Relaxed point defects in ZrMoN2 (P63/mmc)

Each is one defect in a periodic cell, named by the atoms that it adds and removes. Nearby atoms may have rearranged, and its site needn't be the most stable one. Unless it was free, the lattice is the bulk crystal's, which may come from another functional.

One N vacancy (Mo24N47Zr24), relaxed in r2SCAN:
95
Lattice="-8.829 -5.0974 0 8.829 -5.0974 0 0 0 11.6226" pbc="T T T"
Zr -1.488 -7.637 0.042
Zr 1.488 -7.637 0.042
Zr -5.896 -5.092 0.019
Zr 0 -5.108 0.019
Zr 5.896 -5.092 0.019
Zr 0 -0.019 0.042
N -4.416 -5.946 1.636
N -1.486 -5.938 1.62
N 1.486 -5.938 1.62
N 4.416 -5.946 1.636
N -5.871 -3.391 1.62
N -2.943 -3.398 1.621
N 0 -3.4 1.636
N 2.943 -3.398 1.621
N 5.871 -3.391 1.62
N -1.472 -0.866 1.62
N 1.472 -0.866 1.62
Mo -2.949 -6.793 2.918
Mo 0 -6.751 2.851
Mo 2.949 -6.793 2.918
Mo -7.318 -4.271 2.851
Mo 7.318 -4.271 2.851
Mo -4.412 -4.243 2.904
Mo -1.477 -4.248 2.904
Mo 1.477 -4.248 2.904
Mo 4.412 -4.243 2.904
Mo -2.94 -1.704 2.904
Mo 0 -1.706 2.918
Mo 2.94 -1.704 2.904
N 0 -8.496 4.035
N -2.963 -8.476 4.188
N 2.963 -8.476 4.188
N -4.429 -5.938 4.188
N -1.499 -5.939 4.188
N 1.499 -5.939 4.188
N 4.429 -5.938 4.188
N -2.943 -3.398 4.189
N 0 -3.415 4.188
N 2.943 -3.398 4.189
N -1.465 -0.877 4.188
N 1.465 -0.877 4.188
Zr 0 -10.182 5.776
Zr -1.461 -7.652 5.776
Zr 1.461 -7.652 5.776
Zr -4.421 -7.639 5.813
Zr 4.421 -7.639 5.813
Zr -5.898 -5.09 5.805
Zr -2.952 -5.096 5.813
Zr 0 -5.111 5.805
Zr 2.952 -5.096 5.813
Zr 5.898 -5.09 5.805
Zr -1.468 -2.558 5.813
Zr 1.468 -2.558 5.813
N -2.931 -6.804 7.444
N 2.931 -6.804 7.444
N -1.472 -4.257 7.446
N 1.472 -4.257 7.446
N -4.422 -4.243 7.446
N 4.422 -4.243 7.446
N -2.935 -1.695 7.446
N 0 -1.685 7.444
N 2.935 -1.695 7.446
N -1.466 -9.342 7.453
N 1.466 -9.342 7.453
N 0 -6.802 7.453
Mo -2.938 -8.496 8.727
Mo 0 -8.496 8.738
Mo 2.938 -8.496 8.727
Mo -1.469 -5.952 8.727
Mo 1.469 -5.952 8.727
Mo -7.36 -5.942 8.727
Mo -4.414 -5.947 8.711
Mo 4.414 -5.947 8.711
Mo 7.36 -5.942 8.727
Mo -2.943 -3.398 8.716
Mo 0 -3.398 8.711
Mo 2.943 -3.398 8.716
N -1.469 -9.344 10.014
N 1.469 -9.344 10.014
N -5.882 -6.795 10
N -2.939 -6.799 10.003
N 0 -6.8 10.014
N 2.939 -6.799 10.003
N 5.882 -6.795 10
N -4.414 -4.252 10
N 4.414 -4.252 10
N -1.469 -4.245 10
N 1.469 -4.245 10
N 0 -1.695 10.003
Zr -4.44 -7.626 11.619
Zr 4.44 -7.626 11.619
Zr -2.974 -5.085 11.619
Zr 2.974 -5.085 11.619
Zr -1.467 -2.581 11.619
Zr 1.467 -2.581 11.619
